Relaxed structures: Pm-3m VIr3(110) on Fm-3m Cu(111)

3 cells of VIr3(110) on 11 of Cu(111), with [1-11] along [2-31]; the film is strained by +2.8% and −3.6% in the plane and +0.9% along its normal. The learned potential PET-MAD placed the film on the substrate, for up to three pairs of terminations. DFT then relaxed up to 6 Å on each side of the interface, with the rest of the substrate held and the rest of the film rigid, and the same atoms of each slab alone.

The interface (66 Cu, 45 Ir and 15 V atoms), relaxed in r2SCAN+rVV10:
126
Lattice="-1.262 6.5574 0 -8.8338 -2.1858 0 0 0 38.4" pbc="T T F"
Cu -7.571 -1.462 7.07
Cu -8.833 0.724 7.07
Cu -6.309 0.724 7.07
Cu -3.785 0.724 7.07
Cu -1.261 0.724 7.07
Cu -7.571 2.909 7.07
Cu -5.047 2.909 7.07
Cu -2.523 2.909 7.07
Cu -6.309 5.095 7.07
Cu -3.785 5.095 7.07
Cu -1.261 5.095 7.07
Cu -8.834 -0.734 9.097
Cu -6.31 -0.734 9.097
Cu -3.786 -0.734 9.097
Cu -7.572 1.452 9.097
Cu -5.048 1.452 9.097
Cu -2.524 1.452 9.097
Cu -8.834 3.638 9.097
Cu -6.31 3.638 9.097
Cu -3.786 3.638 9.097
Cu -1.262 3.638 9.097
Cu -2.524 5.824 9.097
Cu -8.829 -2.184 11.13
Cu -7.567 0.002 11.13
Cu -5.043 0.002 11.13
Cu -2.519 0.002 11.13
Cu -8.829 2.188 11.13
Cu -6.305 2.188 11.13
Cu -3.781 2.188 11.13
Cu -1.257 2.188 11.13
Cu -7.567 4.374 11.13
Cu -5.043 4.374 11.13
Cu -2.519 4.374 11.13
Cu -7.565 -1.448 13.179
Cu -8.843 0.73 13.172
Cu -6.302 0.726 13.191
Cu -3.784 0.724 13.19
Cu -1.273 0.724 13.171
Cu -7.577 2.907 13.181
Cu -5.048 2.901 13.183
Cu -2.52 2.919 13.177
Cu -6.312 5.091 13.19
Cu -3.793 5.091 13.173
Cu -1.258 5.114 13.181
Cu -8.856 -0.75 15.195
Cu -3.789 -0.742 15.227
Cu -7.587 1.416 15.212
Cu -2.523 1.485 15.224
Cu -6.315 3.596 15.217
Cu -3.781 3.616 15.226
Cu -8.819 3.67 15.232
Cu -1.266 3.684 15.222
Cu -2.548 5.811 15.216
Cu -6.285 -0.739 15.261
Cu -5.02 1.426 15.267
Cu -7.638 -0.124 17.249
Cu -2.52 0.091 17.214
Cu -6.337 2.061 17.235
Cu -8.773 2.239 17.244
Cu -1.227 2.3 17.22
Cu -5.061 4.351 17.19
Cu -7.468 4.337 17.332
Cu -1.341 6.509 17.265
Cu -5.001 -0.05 17.424
Cu -3.81 2.206 17.436
Cu -2.63 4.392 17.372
Ir -5.514 3.078 19.348
Ir -4.479 5.552 19.343
Ir -6.598 0.511 19.369
Ir -2.137 1.551 19.363
Ir -1.117 4.063 19.37
Ir -8.886 4.554 19.367
V -3.312 3.563 20.527
V -6.686 5.055 20.53
V -8.787 -0.07 20.555
Ir -4.367 1.032 20.669
Ir -7.732 2.514 20.681
Ir -2.267 6.106 20.68
Ir -6.578 0.502 22.042
Ir -2.158 1.56 22.042
Ir -5.524 3.024 22.038
Ir -1.099 4.141 22.049
Ir -8.898 4.478 22.049
Ir -4.475 5.594 22.036
V -4.369 1.03 23.286
V -7.732 2.491 23.294
V -2.267 6.127 23.292
Ir -8.785 -0.063 23.382
Ir -3.317 3.579 23.374
Ir -6.682 5.04 23.375
Ir -6.577 0.485 24.715
Ir -2.159 1.577 24.715
Ir -5.524 3.034 24.715
Ir -1.109 4.128 24.715
Ir -8.89 4.491 24.715
Ir -4.474 5.585 24.715
V -8.785 -0.063 26.069
Ir -4.369 1.03 26.07
Ir -7.734 2.487 26.07
V -3.317 3.58 26.069
V -6.682 5.037 26.069
Ir -2.266 6.13 26.07
Ir -6.577 0.485 27.424
Ir -2.161 1.577 27.425
Ir -5.527 3.035 27.425
Ir -1.109 4.128 27.424
Ir -8.892 4.492 27.425
Ir -4.474 5.585 27.424
Ir -8.787 -0.062 28.778
V -4.365 1.028 28.77
V -7.731 2.485 28.77
Ir -3.319 3.581 28.778
Ir -6.684 5.038 28.778
V -2.262 6.128 28.77
Ir -6.583 0.469 30.195
Ir -2.156 1.591 30.198
Ir -5.522 3.048 30.198
Ir -1.114 4.112 30.195
Ir -8.887 4.505 30.198
Ir -4.479 5.569 30.195
V -8.782 -0.059 31.267
V -3.313 3.584 31.267
V -6.679 5.042 31.267
Ir -4.371 1.027 31.374
Ir -7.736 2.484 31.374
Ir -2.268 6.127 31.374

The strained slab of Pm-3m VIr3(110) alone (45 Ir and 15 V atoms), relaxed in r2SCAN+rVV10:
60
Lattice="-1.262 6.5574 0 -8.8338 -2.1858 0 0 0 25.6" pbc="T T F"
Ir -6.623 0.416 6.821
Ir -2.119 1.644 6.821
Ir -5.484 3.101 6.821
Ir -1.154 4.059 6.821
Ir -8.849 4.559 6.821
Ir -4.519 5.516 6.821
V -8.787 -0.064 8.003
V -3.319 3.579 8.003
V -6.684 5.036 8.003
Ir -4.371 1.03 8.061
Ir -7.736 2.487 8.061
Ir -2.268 6.13 8.061
Ir -6.57 0.499 9.448
Ir -2.171 1.562 9.448
Ir -5.537 3.019 9.448
Ir -1.102 4.142 9.448
Ir -8.902 4.476 9.448
Ir -4.467 5.599 9.448
V -4.371 1.029 10.747
V -7.736 2.486 10.747
V -2.268 6.129 10.747
Ir -8.787 -0.062 10.796
Ir -3.319 3.581 10.796
Ir -6.684 5.038 10.796
Ir -6.58 0.485 12.121
Ir -2.162 1.577 12.121
Ir -5.527 3.034 12.121
Ir -1.111 4.128 12.121
Ir -8.892 4.491 12.121
Ir -4.476 5.585 12.121
V -8.787 -0.063 13.475
Ir -4.372 1.03 13.476
Ir -7.737 2.487 13.476
V -3.319 3.58 13.475
V -6.684 5.037 13.475
Ir -2.268 6.13 13.476
Ir -6.58 0.485 14.831
Ir -2.164 1.578 14.831
Ir -5.529 3.035 14.831
Ir -1.111 4.128 14.831
Ir -8.894 4.492 14.831
Ir -4.476 5.585 14.831
Ir -8.79 -0.062 16.184
V -4.368 1.028 16.176
V -7.733 2.485 16.176
Ir -3.321 3.581 16.184
Ir -6.687 5.039 16.184
V -2.264 6.128 16.176
Ir -6.585 0.469 17.601
Ir -2.159 1.591 17.604
Ir -5.524 3.048 17.604
Ir -1.117 4.112 17.601
Ir -8.889 4.506 17.604
Ir -4.482 5.57 17.601
V -8.784 -0.059 18.673
V -3.316 3.584 18.673
V -6.681 5.042 18.673
Ir -4.374 1.027 18.78
Ir -7.739 2.484 18.78
Ir -2.27 6.127 18.78

The interface (66 Cu, 45 Ir and 15 V atoms), relaxed in r2SCAN+rVV10:
126
Lattice="-1.262 6.5574 0 -8.8338 -2.1858 0 0 0 38.4" pbc="T T F"
Cu -7.571 -1.462 7.091
Cu -8.833 0.724 7.091
Cu -6.309 0.724 7.091
Cu -3.785 0.724 7.091
Cu -1.261 0.724 7.091
Cu -7.571 2.909 7.091
Cu -5.047 2.909 7.091
Cu -2.523 2.909 7.091
Cu -6.309 5.095 7.091
Cu -3.785 5.095 7.091
Cu -1.261 5.095 7.091
Cu -8.834 -0.734 9.118
Cu -6.31 -0.734 9.118
Cu -3.786 -0.734 9.118
Cu -7.572 1.452 9.118
Cu -5.048 1.452 9.118
Cu -2.524 1.452 9.118
Cu -8.834 3.638 9.118
Cu -6.31 3.638 9.118
Cu -3.786 3.638 9.118
Cu -1.262 3.638 9.118
Cu -2.524 5.824 9.118
Cu -8.829 -2.184 11.151
Cu -7.567 0.002 11.151
Cu -5.043 0.002 11.151
Cu -2.519 0.002 11.151
Cu -8.829 2.188 11.151
Cu -6.305 2.188 11.151
Cu -3.781 2.188 11.151
Cu -1.257 2.188 11.151
Cu -7.567 4.374 11.151
Cu -5.043 4.374 11.151
Cu -2.519 4.374 11.151
Cu -7.574 -1.466 13.211
Cu -8.821 0.734 13.209
Cu -6.309 0.723 13.208
Cu -3.795 0.723 13.188
Cu -1.252 0.743 13.206
Cu -7.569 2.908 13.211
Cu -5.041 2.918 13.203
Cu -2.533 2.914 13.193
Cu -6.311 5.092 13.197
Cu -3.776 5.112 13.2
Cu -1.269 5.099 13.196
Cu -6.306 -0.758 15.243
Cu -3.789 -0.749 15.23
Cu -2.56 1.437 15.218
Cu -5.05 1.475 15.24
Cu -8.86 3.598 15.244
Cu -1.276 3.614 15.214
Cu -8.801 -0.71 15.279
Cu -7.536 1.441 15.289
Cu -6.293 3.618 15.258
Cu -3.782 3.685 15.251
Cu -2.51 5.877 15.255
Cu -5.001 0.072 17.207
Cu -1.366 2.097 17.233
Cu -7.611 4.257 17.211
Cu -2.422 4.476 17.241
Cu -2.583 -0.042 17.347
Cu -8.849 2.054 17.278
Cu -3.776 2.275 17.257
Cu -8.75 -2.112 17.377
Cu -7.419 -0.021 17.409
Cu -5.136 4.396 17.403
Cu -6.286 2.19 17.478
Ir -5.641 -1.165 19.292
Ir -9.025 0.338 19.326
Ir -3.53 3.861 19.329
V -4.563 1.337 19.446
V -1.239 -0.099 19.471
V -7.987 2.873 19.453
Ir -7.863 -1.703 20.563
Ir -3.43 -0.655 20.57
Ir -6.796 0.827 20.571
Ir -2.37 1.923 20.627
Ir -5.762 3.369 20.559
Ir -1.353 4.462 20.627
V -5.649 -1.18 22.015
Ir -1.228 -0.083 22.005
V -9.006 0.279 22.032
Ir -4.594 1.369 21.986
Ir -7.961 2.835 21.987
V -3.55 3.921 22.035
Ir -7.849 -1.715 23.326
Ir -3.443 -0.638 23.327
Ir -6.803 0.824 23.32
Ir -2.388 1.924 23.334
Ir -5.752 3.38 23.319
Ir -1.333 4.465 23.335
Ir -5.647 -1.177 24.697
V -1.229 -0.085 24.697
Ir -9.012 0.28 24.697
V -4.594 1.373 24.697
V -7.959 2.83 24.697
Ir -3.543 3.923 24.697
Ir -7.854 -1.723 26.052
Ir -3.438 -0.63 26.052
Ir -6.803 0.828 26.052
Ir -2.385 1.92 26.052
Ir -5.75 3.377 26.052
Ir -1.334 4.471 26.052
V -5.644 -1.177 27.433
Ir -1.229 -0.085 27.383
V -9.01 0.28 27.433
Ir -4.594 1.372 27.383
Ir -7.96 2.829 27.383
V -3.541 3.923 27.433
Ir -7.849 -1.715 28.731
Ir -3.442 -0.641 28.73
Ir -6.808 0.816 28.73
Ir -2.381 1.928 28.731
Ir -5.746 3.385 28.731
Ir -1.339 4.459 28.73
Ir -5.645 -1.179 30.091
Ir -9.011 0.278 30.091
Ir -3.542 3.921 30.091
V -1.227 -0.079 30.207
V -4.593 1.378 30.207
V -7.958 2.835 30.207
Ir -7.886 -1.782 31.355
Ir -3.401 -0.574 31.351
Ir -6.766 0.883 31.351
Ir -2.417 1.861 31.355
Ir -5.782 3.318 31.355
Ir -1.298 4.526 31.351

The strained slab of Pm-3m VIr3(110) alone (45 Ir and 15 V atoms), relaxed in r2SCAN+rVV10:
60
Lattice="-1.262 6.5574 0 -8.8338 -2.1858 0 0 0 25.6" pbc="T T F"
Ir -5.644 -1.173 6.813
Ir -9.01 0.284 6.813
Ir -3.541 3.927 6.813
V -1.228 -0.081 6.934
V -4.593 1.376 6.934
V -7.958 2.833 6.934
Ir -7.853 -1.734 7.963
Ir -3.436 -0.613 7.964
Ir -6.802 0.844 7.964
Ir -2.385 1.909 7.963
Ir -5.75 3.366 7.963
Ir -1.333 4.487 7.964
V -5.644 -1.174 9.427
Ir -1.228 -0.081 9.394
V -9.009 0.283 9.427
Ir -4.593 1.376 9.394
Ir -7.958 2.834 9.394
V -3.541 3.926 9.427
Ir -7.855 -1.718 10.763
Ir -3.435 -0.629 10.763
Ir -6.8 0.828 10.763
Ir -2.386 1.925 10.763
Ir -5.752 3.382 10.763
Ir -1.331 4.471 10.763
Ir -5.645 -1.174 12.124
V -1.227 -0.081 12.124
Ir -9.01 0.284 12.124
V -4.592 1.376 12.124
V -7.957 2.833 12.124
Ir -3.542 3.927 12.124
Ir -7.852 -1.72 13.479
Ir -3.436 -0.626 13.479
Ir -6.801 0.831 13.479
Ir -2.383 1.923 13.479
Ir -5.748 3.38 13.479
Ir -1.333 4.474 13.479
Ir -1.227 -0.081 14.81
Ir -4.593 1.376 14.81
Ir -7.958 2.833 14.81
V -5.643 -1.174 14.86
V -9.008 0.283 14.86
V -3.539 3.926 14.86
Ir -7.847 -1.712 16.158
Ir -3.441 -0.638 16.157
Ir -6.806 0.819 16.157
Ir -2.379 1.931 16.158
Ir -5.744 3.389 16.158
Ir -1.337 4.462 16.157
Ir -5.644 -1.176 17.518
Ir -9.009 0.282 17.518
Ir -3.54 3.925 17.518
V -1.226 -0.076 17.634
V -4.591 1.381 17.634
V -7.956 2.839 17.634
Ir -7.884 -1.779 18.782
Ir -3.4 -0.571 18.778
Ir -6.765 0.887 18.778
Ir -2.415 1.864 18.782
Ir -5.781 3.321 18.782
Ir -1.296 4.53 18.778
